Relaxed structures from a DFT study of the Σ5 (001) twist grain boundary in CsCl-type RuAl

They can include metastable forms and reference structures, such as a clean host or a free molecule. Learned potentials proposed many of the starting structures, and made any amorphous part.

One form of the boundary (55 Al and 55 Ru atoms), relaxed in r2SCAN:
110
Lattice="4.7166 -4.7166 0.0012 4.7166 4.7166 0.002 1.6745 -2.1276 33.3061" pbc="T T T"
Al 5.203 -3.3 -0.001
Al 2.358 -2.358 0
Al 6.138 -0.473 0.003
Al 4.241 3.303 0.001
Ru 7.079 -2.359 1.493
Ru 4.245 -1.411 1.487
Ru 1.41 -0.477 1.491
Ru 8.02 0.473 1.502
Ru 5.19 1.414 1.496
Al 5.175 -3.279 2.963
Al 2.346 -2.36 2.981
Al 6.155 -0.477 2.984
Al 3.308 0.459 2.956
Al 4.242 3.3 2.988
Ru 7.101 -2.412 4.473
Ru 4.25 -1.403 4.46
Ru 1.391 -0.414 4.456
Ru 8.029 0.499 4.51
Ru 5.173 1.373 4.496
Al 2.326 -2.197 5.802
Al 6.154 -0.637 5.88
Al 4.23 3.287 5.882
Al 5.289 -3.295 6.043
Al 3.25 0.458 6.092
Ru 5.487 1.231 7.341
Ru 4.199 -1.469 7.449
Ru 7.853 0.748 7.37
Ru 1.154 -0.648 7.541
Ru 7.303 -2.235 7.591
Al 2.536 -2.043 9.167
Al 5.76 -0.933 9.189
Al 6.51 -3.851 9.341
Al 8.503 -0.307 9.362
Al 4.498 1.822 9.4
Ru 4.559 -2.893 10.582
Ru 7.409 -2.013 10.747
Ru 3.691 -0.195 10.653
Ru 6.52 0.842 10.653
Ru 5.602 3.671 10.738
Al 6.493 -3.887 12.199
Al 2.743 -2.017 12.212
Al 5.544 -1.056 12.192
Al 8.399 -0.092 12.187
Al 4.616 1.742 12.189
Ru 4.622 -2.947 13.663
Ru 7.453 -1.996 13.678
Ru 3.667 -0.118 13.669
Ru 6.5 0.819 13.666
Ru 5.552 3.648 13.68
Al 6.502 -3.888 15.158
Al 2.73 -2.013 15.157
Al 5.559 -1.063 15.157
Al 8.389 -0.108 15.162
Al 4.616 1.761 15.163
Ru 4.619 -2.946 16.649
Ru 3.669 -0.122 16.645
Ru 7.45 -2.003 16.66
Ru 0.843 -1.062 16.653
Ru 6.5 0.821 16.657
Al 6.503 -3.885 18.143
Al 2.73 -2.016 18.143
Al 5.56 -1.062 18.149
Al 8.389 -0.111 18.149
Al 4.617 1.763 18.148
Ru 5.567 -5.772 19.625
Ru 4.619 -2.944 19.64
Ru 7.452 -2.007 19.637
Ru 3.666 -0.128 19.628
Ru 6.497 0.823 19.643
Al 6.503 -3.867 21.117
Al 2.72 -2.033 21.119
Al 5.575 -1.068 21.114
Al 8.375 -0.107 21.094
Al 4.626 1.763 21.107
Ru 5.517 -5.795 22.567
Ru 3.71 -0.111 22.559
Ru 4.599 -2.967 22.653
Ru 7.428 -1.93 22.653
Ru 6.56 0.769 22.723
Al 6.621 -3.947 23.906
Al 2.615 -1.817 23.944
Al 4.608 1.726 23.965
Al 5.359 -1.191 24.117
Al 8.583 -0.081 24.139
Ru 3.816 0.111 25.714
Ru 9.965 -1.476 25.765
Ru 3.266 -2.872 25.936
Ru 6.92 -0.655 25.856
Ru 5.632 -3.355 25.965
Al 7.869 -2.582 27.213
Al 5.83 1.17 27.262
Al 6.889 -5.412 27.424
Al 4.965 -1.487 27.425
Al 8.793 0.072 27.504
Ru 5.946 -3.497 28.81
Ru 3.09 -2.624 28.795
Ru 9.728 -1.711 28.85
Ru 6.869 -0.721 28.846
Ru 4.018 0.287 28.833
Al 6.877 -5.425 30.318
Al 7.811 -2.583 30.35
Al 4.964 -1.647 30.322
Al 8.773 0.235 30.324
Al 5.944 1.154 30.343
Ru 5.929 -3.538 31.81
Ru 3.099 -2.598 31.804
Ru 9.709 -1.648 31.815
Ru 6.873 -0.713 31.818
Ru 4.04 0.234 31.812
Al 4.981 -1.652 33.303

One form of the boundary (108 Al and 108 Ru atoms), relaxed in r2SCAN:
216
Lattice="4.7166 -4.7166 -0.0004 9.4332 9.4332 -0.0004 -0.9408 2.8233 32.8103" pbc="T T T"
Ru 4.241 -1.411 0
Ru 1.411 -0.472 0
Ru 8.03 0.472 0
Ru 5.183 1.403 0
Ru 2.351 2.348 0
Ru 11.797 2.369 0
Ru 8.965 3.314 0
Ru 6.117 4.246 0
Ru 12.737 5.19 0
Ru 9.907 6.128 0
Al 5.181 -3.3 1.494
Al 6.139 -0.485 1.49
Al 3.292 0.469 1.498
Al 9.923 1.432 1.491
Al 7.075 2.358 1.477
Al 4.227 3.284 1.491
Al 10.858 4.247 1.498
Al 8.01 5.201 1.49
Al 11.791 7.075 1.498
Al 8.968 8.017 1.494
Ru 4.25 -1.416 2.995
Ru 1.413 -0.465 3
Ru 8.026 0.475 2.959
Ru 5.192 1.409 2.963
Ru 2.339 2.349 3.001
Ru 8.957 3.307 2.963
Ru 6.123 4.242 2.959
Ru 12.737 5.181 3
Ru 9.9 6.133 2.994
Ru 7.094 7.084 3.001
Al 9.969 1.422 4.448
Al 7.075 2.358 4.427
Al 4.181 3.294 4.448
Al 11.791 7.076 4.442
Al 5.164 -3.325 4.493
Al 6.135 -0.49 4.467
Al 3.324 0.491 4.452
Al 10.825 4.225 4.451
Al 8.015 5.206 4.467
Al 8.986 8.041 4.492
Ru 8.026 0.499 5.894
Ru 5.155 1.472 5.913
Ru 8.994 3.244 5.914
Ru 6.124 4.216 5.894
Ru 4.211 -1.472 5.957
Ru 1.543 -0.439 5.988
Ru 12.608 5.156 5.984
Ru 9.939 6.188 5.954
Ru 2.27 2.273 6.116
Ru 7.159 7.16 6.113
Al 6.165 -0.259 7.216
Al 7.986 4.979 7.214
Al 9.852 1.361 7.323
Al 4.297 3.352 7.323
Al 4.73 -3.319 7.448
Al 9.417 8.031 7.446
Al 3.454 0.201 7.479
Al 10.7 4.519 7.475
Al 7.077 2.358 7.594
Ru 11.793 7.076 8.169
Ru 7.917 0.126 8.938
Ru 1.523 0.444 8.942
Ru 4.829 1.536 8.947
Ru 9.337 3.18 8.947
Ru 12.627 4.271 8.94
Ru 6.235 4.589 8.937
Ru 5.169 -1.451 8.968
Ru 8.987 6.161 8.97
Al 2.465 2.433 10.302
Al 6.972 6.997 10.298
Al 9.946 8.036 10.35
Al 4.203 -3.323 10.35
Al 3.364 -0.474 10.376
Al 10.789 5.183 10.379
Al 6.11 0.361 10.635
Al 9.073 1.373 10.638
Al 5.074 3.344 10.638
Al 8.041 4.344 10.634
Ru 1.442 0.482 11.845
Ru 7.993 8.944 11.847
Ru 5.168 -1.498 11.928
Ru 4.214 1.406 11.933
Ru 9.936 3.304 11.935
Ru 8.981 6.207 11.926
Ru 11.792 7.072 11.866
Ru 7.073 2.355 11.957
Ru 3.27 4.25 12.01
Ru 6.164 5.181 12.006
Al 4.238 -3.352 13.393
Al 3.288 -0.485 13.401
Al 2.338 2.336 13.44
Al 10.864 5.199 13.4
Al 7.094 7.091 13.44
Al 9.917 8.061 13.392
Al 6.089 0.459 13.451
Al 8.966 1.43 13.465
Al 5.183 3.282 13.464
Al 8.056 4.251 13.45
Ru 5.169 -1.431 14.913
Ru 1.41 0.465 14.914
Ru 4.225 1.399 14.927
Ru 7.074 2.354 14.916
Ru 9.923 3.315 14.925
Ru 3.291 4.232 14.933
Ru 6.137 5.192 14.933
Ru 8.981 6.145 14.91
Ru 11.796 7.072 14.882
Ru 8.026 8.961 14.91
Al 4.245 -3.305 16.405
Al 3.285 -0.483 16.409
Al 6.118 0.466 16.401
Al 8.962 1.412 16.405
Al 2.337 2.341 16.41
Al 5.188 3.292 16.409
Al 8.019 4.248 16.401
Al 10.869 5.199 16.4
Al 7.089 7.075 16.409
Al 9.922 8.024 16.402
Ru 5.181 -1.421 17.901
Ru 1.411 0.469 17.928
Ru 4.226 1.396 17.9
Ru 7.07 2.348 17.877
Ru 9.916 3.309 17.877
Ru 3.284 4.225 17.885
Ru 6.133 5.186 17.894
Ru 8.982 6.142 17.883
Ru 11.797 7.076 17.896
Ru 8.038 8.972 17.898
Al 8.024 4.259 19.346
Al 4.241 6.111 19.345
Al 3.29 -0.52 19.418
Al 6.113 0.45 19.37
Al 2.343 2.342 19.41
Al 5.151 3.289 19.36
Al 10.869 5.205 19.371
Al 7.118 7.082 19.359
Al 9.919 8.025 19.409
Al 8.969 10.892 19.417
Ru 7.043 2.359 20.804
Ru 9.937 3.29 20.8
Ru 1.415 0.468 20.944
Ru 4.226 1.334 20.884
Ru 3.271 4.237 20.875
Ru 6.134 5.186 20.853
Ru 8.993 6.134 20.877
Ru 8.039 9.038 20.882
Ru 5.214 -1.404 20.964
Ru 11.765 7.058 20.966
Al 5.166 3.197 22.177
Al 8.133 4.197 22.172
Al 4.134 6.168 22.172
Al 7.097 7.179 22.175
Al 2.418 2.358 22.431
Al 9.843 8.014 22.434
Al 3.261 -0.495 22.461
Al 6.235 0.543 22.512
Al 10.742 5.107 22.509
Al 9.004 10.864 22.46
Ru 4.22 1.379 23.84
Ru 8.038 8.991 23.842
Ru 6.972 2.952 23.873
Ru 0.58 3.269 23.87
Ru 3.87 4.361 23.863
Ru 8.378 6.004 23.863
Ru 11.683 7.097 23.869
Ru 5.29 7.415 23.872
Ru 1.414 0.464 24.641
Al 6.13 5.182 25.217
Al 2.507 3.022 25.335
Al 9.753 7.34 25.332
Al 3.79 -0.49 25.364
Al 8.477 10.86 25.362
Al 8.91 4.188 25.487
Al 3.355 6.179 25.487
Al 5.221 2.561 25.596
Al 7.042 7.8 25.594
Ru 6.048 0.38 26.697
Ru 10.936 5.268 26.694
Ru 0.599 2.384 26.826
Ru 11.664 7.98 26.822
Ru 3.268 1.353 26.856
Ru 7.083 3.324 26.916
Ru 4.213 4.297 26.896
Ru 8.052 6.068 26.897
Ru 5.181 7.041 26.916
Ru 8.996 9.012 26.853
Al 4.221 -0.501 28.318
Al 5.192 2.334 28.344
Al 7.072 8.03 28.343
Al 8.043 10.866 28.318
Al 1.415 0.465 28.368
Al 2.382 3.316 28.359
Al 9.026 4.247 28.362
Al 6.132 5.183 28.383
Al 3.238 6.118 28.362
Al 9.883 7.05 28.358
Ru 6.112 0.457 29.81
Ru 3.307 1.407 29.816
Ru 0.47 2.359 29.81
Ru 4.25 4.233 29.847
Ru 10.868 5.191 29.809
Ru 8.015 6.132 29.847
Ru 11.794 8.005 29.81
Ru 8.957 8.957 29.815
Ru 7.083 3.299 29.851
Ru 5.181 7.066 29.851
Al 4.239 -0.476 31.316
Al 1.415 0.466 31.313
Al 5.197 2.339 31.32
Al 2.349 3.293 31.312
Al 8.98 4.256 31.32
Al 6.132 5.182 31.333
Al 3.284 6.108 31.32
Al 9.915 7.071 31.312
Al 7.068 8.025 31.32
Al 8.025 10.841 31.316

One form of the boundary (110 Al and 110 Ru atoms), relaxed in r2SCAN:
220
Lattice="4.7166 4.7166 -0.0003 -9.4332 9.4332 -0.0005 1.9844 -1.893 33.402" pbc="T T T"
Al -0.94 1.885 0.009
Al 2.829 3.782 0.006
Al 0.015 4.72 0.003
Al 0.939 7.541 0.009
Al -1.88 8.483 0.004
Al -4.732 9.428 -0.003
Ru 0.959 2.819 1.49
Ru -1.887 3.782 1.476
Ru -4.727 4.735 1.488
Ru 4.722 4.714 1.493
Ru 1.894 5.656 1.509
Ru -0.947 6.593 1.49
Ru -3.772 7.563 1.491
Ru -6.619 8.474 1.484
Ru -2.835 10.38 1.511
Ru -5.654 11.313 1.489
Al -0.932 1.893 2.96
Al 2.855 3.763 2.988
Al 0.015 4.679 2.965
Al -2.836 5.663 2.971
Al -5.647 6.642 2.996
Al 0.94 7.56 2.954
Al -1.867 8.481 2.972
Al -4.76 9.418 2.987
Al -7.535 10.371 2.981
Al -3.817 12.281 2.992
Ru -1.897 3.734 4.447
Ru -0.89 6.557 4.446
Ru -0.002 0.058 4.502
Ru 0.986 2.82 4.495
Ru 1.895 5.652 4.477
Ru -3.733 7.598 4.471
Ru -6.685 8.48 4.508
Ru -0.027 9.459 4.458
Ru -2.847 10.401 4.547
Ru -5.666 11.276 4.5
Al -2.828 5.638 5.809
Al -0.844 1.935 5.904
Al 2.852 3.691 5.878
Al -0.097 4.664 5.873
Al 0.952 7.624 5.867
Al -1.743 8.268 5.929
Al -5.465 6.69 5.954
Al -4.927 9.362 5.965
Al -3.912 12.471 6.011
Al -7.591 10.429 6.241
Ru -2.8 10.344 6.934
Ru -3.662 7.735 7.522
Ru -0.129 9.437 7.512
Ru -5.49 11.27 7.533
Ru -1.964 3.316 7.615
Ru 1.085 3.374 7.619
Ru 4.21 4.816 7.602
Ru -0.462 6.479 7.605
Ru -6.68 8.296 7.555
Al -2.714 5.628 8.306
Al 1.956 5.653 9.009
Al -5.023 6.649 9.216
Al -1.743 7.845 9.247
Al -5.373 9.424 9.234
Ru -2.812 10.398 9.22
Al -3.824 13.06 9.238
Al 0.018 1.901 9.304
Al 2.869 2.971 9.35
Al -0.671 4.583 9.348
Al 0.949 8.255 9.383
Ru 1.998 0.9 10.694
Ru -1.847 2.795 10.708
Ru 3.836 4.754 10.706
Ru -2.833 5.692 10.738
Ru 0.009 6.535 10.726
Ru -6.619 7.606 10.735
Ru -3.696 8.444 10.72
Ru -4.684 11.292 10.731
Ru 1.049 3.759 10.759
Ru -0.871 9.49 10.754
Al 0.074 1.882 12.216
Al -0.92 4.679 12.224
Al 1.934 5.664 12.225
Al -1.811 7.542 12.239
Al 1.015 8.449 12.246
Al -8.48 8.514 12.232
Al -2.784 10.371 12.233
Al 2.878 2.833 12.258
Al -4.699 6.622 12.277
Al -5.584 9.435 12.265
Ru 1.933 0.939 13.702
Ru -1.829 2.816 13.727
Ru 0.986 3.774 13.72
Ru 3.813 4.725 13.721
Ru -2.776 5.65 13.737
Ru 0.047 6.581 13.725
Ru -6.575 7.551 13.712
Ru -3.707 8.485 13.718
Ru -0.888 9.427 13.715
Ru -4.66 11.325 13.714
Al 0.061 1.878 15.212
Al 2.876 2.821 15.201
Al -0.893 4.709 15.217
Al 1.929 5.654 15.216
Al -4.675 6.605 15.202
Al -1.829 7.544 15.213
Al -8.445 8.496 15.21
Al 0.99 8.476 15.206
Al -5.612 9.432 15.199
Al -2.776 10.375 15.214
Ru 1.941 0.938 16.698
Ru -1.839 2.821 16.701
Ru 0.996 3.765 16.706
Ru 3.821 4.708 16.703
Ru -2.783 5.657 16.69
Ru 0.051 6.599 16.712
Ru -6.553 7.547 16.699
Ru -3.728 8.49 16.696
Ru -0.893 9.434 16.7
Ru -4.673 11.317 16.704
Al 0.044 1.88 18.188
Al 2.88 2.823 18.203
Al -3.722 3.779 18.196
Al 5.712 3.759 18.191
Al -0.903 4.712 18.189
Al 1.943 5.65 18.2
Al -4.661 6.601 18.185
Al -1.839 7.546 18.185
Al -5.608 9.434 18.201
Al -2.794 10.377 18.189
Ru 1.928 0.93 19.688
Ru -1.844 2.828 19.687
Ru 0.975 3.77 19.684
Ru 3.843 4.704 19.69
Ru -2.779 5.674 19.677
Ru 0.043 6.605 19.664
Ru -6.545 7.53 19.681
Ru -3.718 8.481 19.682
Ru -0.904 9.439 19.675
Ru -4.666 11.316 19.699
Al 2.852 2.82 21.137
Al 1.967 5.634 21.125
Al -5.61 9.422 21.143
Al 0.052 1.884 21.169
Al 5.747 3.741 21.17
Al -3.747 3.806 21.155
Al -0.921 4.713 21.163
Al -4.667 6.591 21.177
Al -1.812 7.576 21.178
Al -2.806 10.374 21.186
Ru -1.861 2.765 22.648
Ru -3.781 8.496 22.643
Ru 1.952 0.963 22.671
Ru 0.964 3.811 22.682
Ru 3.887 4.649 22.667
Ru -2.742 5.72 22.676
Ru 0.101 6.563 22.663
Ru -6.568 7.501 22.696
Ru -0.885 9.46 22.694
Ru -4.73 11.355 22.708
Al -3.681 4 24.019
Al -2.062 7.672 24.054
Al -5.601 9.284 24.052
Al -2.751 10.354 24.098
Al 1.091 -0.805 24.164
Ru 0.079 1.857 24.182
Al 2.641 2.831 24.168
Al -0.989 4.41 24.155
Al 2.29 5.606 24.186
Al -4.688 6.602 24.393
Al -0.018 6.627 25.096
Ru 3.948 3.959 25.847
Ru -2.27 5.776 25.797
Ru -6.942 7.439 25.8
Ru -3.817 8.881 25.783
Ru -0.768 8.939 25.787
Ru 2.758 0.985 25.869
Ru -2.604 2.818 25.89
Ru 0.93 4.52 25.88
Ru 0.068 1.911 26.468
Al 4.859 1.826 27.161
Al 1.18 -0.216 27.39
Al 2.195 2.893 27.437
Al 2.733 5.565 27.448
Al -0.989 3.987 27.473
Al -3.685 4.631 27.535
Al -2.635 7.591 27.529
Al -5.585 8.564 27.523
Al -1.889 10.32 27.498
Al 0.096 6.617 27.593
Ru 2.934 0.979 28.902
Ru 0.115 1.854 28.855
Ru -2.705 2.796 28.944
Ru 3.952 3.775 28.893
Ru 1.001 4.657 28.931
Ru -4.627 6.603 28.925
Ru -3.718 9.435 28.907
Ru -2.73 12.197 28.9
Ru -1.842 5.699 28.956
Ru -0.835 8.521 28.955
Al 1.085 -0.025 30.409
Al 4.803 1.884 30.421
Al 2.027 2.837 30.415
Al -0.865 3.774 30.43
Al -3.672 4.696 30.448
Al 2.915 5.614 30.406
Al 0.104 6.592 30.431
Al -2.748 7.576 30.436
Al -5.587 8.492 30.414
Al -1.801 10.362 30.442
Ru 2.922 0.942 31.913
Ru 0.103 1.875 31.891
Ru 3.887 3.781 31.918
Ru 1.04 4.692 31.911
Ru -1.785 5.662 31.912
Ru -4.626 6.599 31.893
Ru -7.454 7.541 31.909
Ru 1.994 7.52 31.914
Ru -0.846 8.473 31.925
Ru -3.692 9.436 31.912
Al -0.852 3.772 33.397
Al -3.672 4.714 33.393
Al -5.562 8.473 33.396
Al -1.792 10.37 33.393

One form of the boundary (108 Al and 108 Ru atoms), relaxed in r2SCAN:
216
Lattice="4.7166 4.7166 -0.0004 -9.4332 9.4332 0.0013 2.2651 -2.0807 32.9918" pbc="T T T"
Al -0.952 1.893 -0.001
Al 2.826 3.78 0.011
Al 0 4.721 0.002
Al -5.666 6.599 0.003
Al 0.946 7.552 -0.003
Al -1.888 8.491 0.005
Al -4.72 9.43 -0.002
Al -3.768 12.258 0.001
Ru 0.947 2.822 1.485
Ru -1.885 3.775 1.478
Ru 4.718 4.722 1.481
Ru 1.889 5.668 1.501
Ru -0.942 6.606 1.488
Ru -3.774 7.543 1.492
Ru -6.606 8.49 1.473
Ru -0.001 9.435 1.493
Ru -2.834 10.371 1.504
Ru -5.663 11.322 1.482
Al -0.952 1.898 2.982
Al 2.842 3.799 2.976
Al 0.024 4.691 2.962
Al -2.824 5.664 2.966
Al -5.679 6.616 2.976
Al 0.932 7.556 2.974
Al -1.876 8.487 2.985
Al -4.718 9.414 2.969
Al -7.54 10.365 2.956
Al -3.794 12.26 2.97
Ru -1.902 3.782 4.439
Ru -6.655 8.471 4.444
Ru -5.67 11.313 4.441
Ru 0.01 0.061 4.478
Ru 0.995 2.802 4.48
Ru -4.724 4.792 4.5
Ru 1.878 5.664 4.517
Ru -0.915 6.544 4.472
Ru -3.756 7.521 4.506
Ru -2.842 10.365 4.515
Al -0.084 4.611 5.831
Al 0.956 7.687 5.796
Al -1.827 8.367 5.779
Al -4.872 9.409 5.758
Al 2.91 3.698 5.881
Al -3.785 12.366 5.876
Al -0.871 1.941 5.956
Al -5.6 6.654 5.99
Al -2.808 5.674 6.126
Al -7.528 10.414 6.153
Ru 1.091 3.259 7.52
Ru -1.992 3.623 7.467
Ru 4.471 4.736 7.491
Ru -6.626 8.346 7.478
Ru -3.557 8.407 7.531
Ru -0.411 9.306 7.533
Ru -5.179 11.15 7.476
Ru 0.022 6.338 7.551
Ru -4.523 6.523 8.797
Al -2.649 10.381 8.847
Al 2.081 5.556 8.909
Al -1.697 7.441 9.004
Al 0.068 1.834 9.184
Al 3.009 2.88 9.171
Al -0.625 4.587 9.201
Al 1.019 8.256 9.203
Al -5.303 9.364 9.207
Al -3.674 13.005 9.182
Ru -2.708 5.57 10.435
Ru -6.34 7.412 10.405
Ru 2.089 0.825 10.5
Ru -3.491 8.4 10.531
Ru -0.807 9.371 10.508
Ru -1.762 2.76 10.552
Ru 1.153 3.665 10.578
Ru 3.948 4.672 10.551
Ru 0.149 6.465 10.57
Ru -4.512 11.216 10.563
Al 0.194 1.799 12.049
Al 3.025 2.722 12.039
Al 2.062 5.569 12.047
Al -4.514 6.517 11.999
Al -1.695 7.42 12.037
Al -8.292 8.408 12.023
Al 1.089 8.406 12.03
Al -5.465 9.316 12.015
Al -2.633 10.311 12.035
Al -0.764 4.603 12.062
Ru 2.082 0.843 13.505
Ru -1.71 2.731 13.523
Ru 1.134 3.679 13.538
Ru 3.958 4.613 13.522
Ru -2.656 5.559 13.5
Ru 0.183 6.508 13.531
Ru -6.406 7.455 13.488
Ru -3.579 8.4 13.501
Ru -0.761 9.339 13.504
Ru -4.521 11.225 13.514
Al 0.186 1.784 15
Al 3.021 2.724 15.008
Al -3.589 3.677 15.009
Al -0.764 4.619 15.007
Al 2.077 5.566 15.015
Al -4.532 6.511 14.993
Al -1.701 7.448 15.001
Al -8.298 8.395 14.999
Al -5.471 9.339 14.997
Al -2.638 10.288 14.999
Ru 2.071 0.847 16.49
Ru -1.696 2.731 16.504
Ru 1.131 3.673 16.504
Ru 3.96 4.616 16.505
Ru -2.645 5.568 16.485
Ru 0.19 6.502 16.507
Ru -6.415 7.454 16.487
Ru -3.586 8.397 16.489
Ru -0.759 9.339 16.488
Ru -4.526 11.223 16.502
Al 0.183 1.782 17.993
Al 3.016 2.731 17.995
Al 5.843 3.675 17.993
Al -0.754 4.622 17.992
Al 2.077 5.559 17.999
Al -4.532 6.504 17.977
Al -1.691 7.451 17.985
Al 1.133 8.393 17.983
Al -5.476 9.346 17.984
Al -2.641 10.286 17.992
Ru 2.066 0.845 19.478
Ru -1.694 2.731 19.488
Ru 1.124 3.67 19.491
Ru 3.951 4.615 19.504
Ru -2.638 5.562 19.461
Ru 0.201 6.511 19.492
Ru -6.413 7.457 19.47
Ru -3.59 8.391 19.454
Ru -0.745 9.339 19.469
Ru -4.537 11.227 19.487
Al -4.517 6.501 20.945
Al -1.691 7.467 20.93
Al -2.649 10.271 20.943
Al 0.178 1.759 20.958
Al 3.01 2.754 20.977
Al -3.544 3.664 20.962
Al 5.837 3.662 20.969
Al -0.76 4.65 20.955
Al 2.059 5.553 20.993
Al -5.48 9.348 20.954
Ru 2.057 0.854 22.429
Ru -2.604 5.605 22.422
Ru -6.403 7.398 22.441
Ru -3.608 8.405 22.415
Ru -0.694 9.31 22.44
Ru -1.648 2.699 22.485
Ru 1.036 3.67 22.462
Ru -4.545 11.245 22.493
Ru 3.885 4.658 22.587
Ru 0.253 6.5 22.557
Al 1.219 -0.935 23.81
Al 2.848 2.706 23.785
Al -3.474 3.814 23.789
Al -1.83 7.483 23.791
Al -5.464 9.19 23.821
Al -2.523 10.236 23.808
Al -0.758 4.629 23.988
Al 0.194 1.689 24.145
Al -4.536 6.514 24.083
Ru 2.068 5.547 24.195
Ru -2.477 5.732 25.441
Ru 2.724 0.92 25.516
Ru -2.044 2.764 25.46
Ru 1.102 3.663 25.461
Ru 4.171 3.724 25.514
Ru -6.926 7.334 25.501
Ru -0.463 8.447 25.525
Ru -3.546 8.811 25.472
Al 5.073 1.656 26.839
Al 0.353 6.396 26.866
Al 3.145 5.416 27.002
Al -1.584 10.129 27.036
Al 1.33 -0.296 27.116
Al -5.365 8.372 27.112
Al 2.416 2.661 27.234
Al -0.628 3.703 27.213
Al -3.411 4.383 27.196
Al -2.371 7.459 27.161
Ru 0.387 1.705 28.477
Ru 4.2 3.599 28.549
Ru 1.301 4.549 28.486
Ru -1.54 5.526 28.52
Ru -4.334 6.406 28.475
Ru 2.269 7.278 28.492
Ru -3.45 9.268 28.512
Ru -2.465 12.009 28.514
Ru 3.215 0.757 28.551
Ru -0.553 8.288 28.553
Al 1.339 -0.19 30.022
Al 5.085 1.705 30.036
Al 2.263 2.656 30.023
Al -0.579 3.583 30.007
Al -3.387 4.514 30.018
Al 3.224 5.454 30.016
Al 0.369 6.406 30.026
Al -2.479 7.379 30.03
Al -5.297 8.271 30.016
Al -1.503 10.172 30.011
Ru 3.207 0.748 31.51
Ru 0.379 1.699 31.488
Ru -2.454 2.635 31.499
Ru 4.151 3.58 31.519
Ru 1.318 4.527 31.5
Ru -1.513 5.464 31.504
Ru -4.344 6.402 31.492
Ru -0.57 8.295 31.514
Ru -3.402 9.248 31.507
Ru -2.457 12.065 31.511
Al -0.568 3.579 32.987
Al -5.281 8.29 32.981

The cleaved cell (5 Al and 5 Ru atoms, net moment 1.3 μB), relaxed in r2SCAN:
10
Lattice="2.83 -0.9433 0 0.9433 2.83 0 0 0 27.9152" pbc="T T F"
Ru 0.005 0.003 7.38
Al 1.892 0.946 8.865
Ru 0.005 0.003 10.298
Al 1.892 0.946 11.801
Ru 0.005 0.003 13.275
Al 1.892 0.946 14.776
Ru 0.005 0.003 16.265
Al 1.892 0.946 17.738
Ru 0.005 0.003 19.312
Al 1.892 0.946 20.536
